Relaxed crystal structures

GdFeO3 (Pnma), relaxed in r2SCAN:
{"group": "Pnma", "cell": {"a": 5.617, "b": 7.656, "c": 5.332}, "sites": [["Gd", "4c", 0.0651, 0.25, 0.4831], ["Fe", "4a", 0, 0, 0], ["O", "4c", 0.4665, 0.25, 0.6027], ["O", "8d", 0.1984, 0.5533, 0.6966]]}

GdTiO3 (Pnma), relaxed in r2SCAN:
{"group": "Pnma", "cell": {"a": 5.715, "b": 7.651, "c": 5.371}, "sites": [["Gd", "4c", 0.0729, 0.25, 0.4786], ["Ti", "4a", 0, 0, 0], ["O", "4c", 0.4665, 0.25, 0.612], ["O", "8d", 0.1951, 0.5535, 0.6942]]}

GdGaO3 (Pnma), relaxed in r2SCAN:
{"group": "Pnma", "cell": {"a": 5.539, "b": 7.614, "c": 5.322}, "sites": [["Gd", "4c", 0.0603, 0.25, 0.4847], ["Ga", "4a", 0, 0, 0], ["O", "4c", 0.4716, 0.25, 0.5964], ["O", "8d", 0.2009, 0.5502, 0.7003]]}
